Relaxed crystal structures

C6N4 (P21/c), relaxed in r2SCAN+D4:
{"group": "P2_1/c", "cell": {"a": 6.919, "b": 6.05, "c": 9.438, "beta": 129.58}, "sites": [["C", "4e", 0.0746, 0.2504, 0.4274], ["C", "4e", 0.0942, 0.0405, 0.5024], ["C", "4e", 0.3168, 0.5825, 0.0831], ["N", "4e", 0.0582, 0.0789, 0.8662], ["N", "4e", 0.4983, 0.6822, 0.1492]]}

C2ONSF (Pca21), relaxed in r2SCAN+D4:
{"group": "Pca2_1", "cell": {"a": 14.676, "b": 3.808, "c": 13.757}, "sites": [["C", "4a", 0.11, 0.1759, 0], ["C", "4a", 0.1657, 0.6871, 0.2339], ["C", "4a", 0.1737, 0.7322, 0.7458], ["C", "4a", 0.2296, 0.232, 0.4896], ["O", "4a", 0.1496, 0.5405, 0.8092], ["O", "4a", 0.2041, 0.0435, 0.4261], ["N", "4a", 0.1843, 0.2974, 0.0216], ["N", "4a", 0.2406, 0.8061, 0.2138], ["S", "4a", 0.0118, 0.0504, 0.9814], ["S", "4a", 0.067, 0.5645, 0.2511], ["F", "4a", 0.1133, 0.9136, 0.6929], ["F", "4a", 0.1703, 0.4185, 0.5428]]}

C18S2F10 (P-1), relaxed in r2SCAN+D4:
{"group": "P-1", "cell": {"a": 7.684, "b": 7.738, "c": 13.075, "alpha": 84.39, "beta": 87.93, "gamma": 70.18}, "sites": [["C", "2i", 0.0178, 0.3181, 0.0332], ["C", "2i", 0.0658, 0.5999, 0.0592], ["C", "2i", 0.0869, 0.4151, 0.0956], ["C", "2i", 0.1412, 0.2043, 0.6186], ["C", "2i", 0.164, 0.0222, 0.6542], ["C", "2i", 0.1768, 0.3664, 0.1947], ["C", "2i", 0.2092, 0.3089, 0.6751], ["C", "2i", 0.2176, 0.5172, 0.2279], ["C", "2i", 0.2276, 0.2029, 0.2594], ["C", "2i", 0.2534, 0.9454, 0.7462], ["C", "2i", 0.2979, 0.2323, 0.7673], ["C", "2i", 0.303, 0.505, 0.321], ["C", "2i", 0.315, 0.1902, 0.3518], ["C", "2i", 0.3226, 0.048, 0.8054], ["C", "2i", 0.3531, 0.3408, 0.383], ["C", "2i", 0.4132, 0.0045, 0.9044], ["C", "2i", 0.4495, 0.1594, 0.9359], ["C", "2i", 0.4676, 0.8448, 0.9714], ["S", "2i", 0.1509, 0.7133, 0.1423], ["S", "2i", 0.3798, 0.3521, 0.8479], ["F", "2i", 0.0301, 0.1427, 0.0596], ["F", "2i", 0.0517, 0.2771, 0.5312], ["F", "2i", 0.0979, 0.9225, 0.5996], ["F", "2i", 0.1847, 0.4841, 0.642], ["F", "2i", 0.1965, 0.0526, 0.235], ["F", "2i", 0.2677, 0.7712, 0.7757], ["F", "2i", 0.3359, 0.6505, 0.3517], ["F", "2i", 0.3635, 0.033, 0.4122], ["F", "2i", 0.4366, 0.3248, 0.4723], ["F", "2i", 0.4445, 0.6893, 0.948]]}

C6O3N6 (P21), relaxed in r2SCAN+D4:
{"group": "P2_1", "cell": {"a": 5.954, "b": 7.489, "c": 9.111, "beta": 107.38}, "sites": [["C", "2a", 0.0126, 0, 0.3908], ["C", "2a", 0.0846, 0.7067, 0.9301], ["C", "2a", 0.1301, 0.1974, 0.1952], ["C", "2a", 0.1638, 0.1067, 0.3366], ["C", "2a", 0.349, 0.1168, 0.8522], ["C", "2a", 0.4179, 0.6801, 0.0814], ["O", "2a", 0.0985, 0.8187, 0.0474], ["O", "2a", 0.4898, 0.2453, 0.3217], ["O", "2a", 0.4927, 0.5972, 0.453], ["N", "2a", 0.1106, 0.4088, 0.5658], ["N", "2a", 0.1618, 0.0596, 0.8034], ["N", "2a", 0.2762, 0.617, 0.9442], ["N", "2a", 0.323, 0.2769, 0.1896], ["N", "2a", 0.3226, 0.8012, 0.1484], ["N", "2a", 0.387, 0.1354, 0.4212]]}

C6O3N6 (P63/m), relaxed in r2SCAN+D4:
{"group": "P6_3/m", "cell": {"a": 9.082, "c": 5.908}, "sites": [["C", "6h", 0.069, 0.3591, 0.25], ["C", "6h", 0.511, 0.2117, 0.25], ["O", "6h", 0.2159, 0.4367, 0.25], ["N", "6h", 0.3434, 0.084, 0.25], ["N", "6h", 0.5367, 0.3692, 0.25]]}

C12N2Br2F8 (P21/c), relaxed in r2SCAN+D4:
{"group": "P2_1/c", "cell": {"a": 10.229, "b": 7.606, "c": 8.656, "beta": 107.52}, "sites": [["C", "4e", 0.1172, 0.0266, 0.194], ["C", "4e", 0.1582, 0.639, 0.7649], ["C", "4e", 0.1744, 0.1742, 0.2875], ["C", "4e", 0.2501, 0.6534, 0.9185], ["C", "4e", 0.2675, 0.1593, 0.4398], ["C", "4e", 0.3068, 0.505, 0.0073], ["N", "4e", 0.0269, 0.0657, 0.0428], ["Br", "4e", 0.435, 0.527, 0.211], ["F", "4e", 0.1108, 0.7127, 0.1876], ["F", "4e", 0.1387, 0.1656, 0.729], ["F", "4e", 0.2847, 0.6871, 0.4808], ["F", "4e", 0.3194, 0.1951, 0.0208]]}

C3N3F3 (C2/c), relaxed in r2SCAN+D4:
{"group": "C2/c", "cell": {"a": 9.85, "b": 9.527, "c": 5.609, "beta": 113.49}, "sites": [["C", "4e", 0, 0.1533, 0.25], ["C", "8f", 0.1074, 0.3518, 0.2359], ["N", "4e", 0, 0.4294, 0.25], ["N", "8f", 0.1161, 0.2137, 0.2325], ["F", "4e", 0, 1.0158, 0.25], ["F", "8f", 0.2198, 0.4202, 0.2245]]}
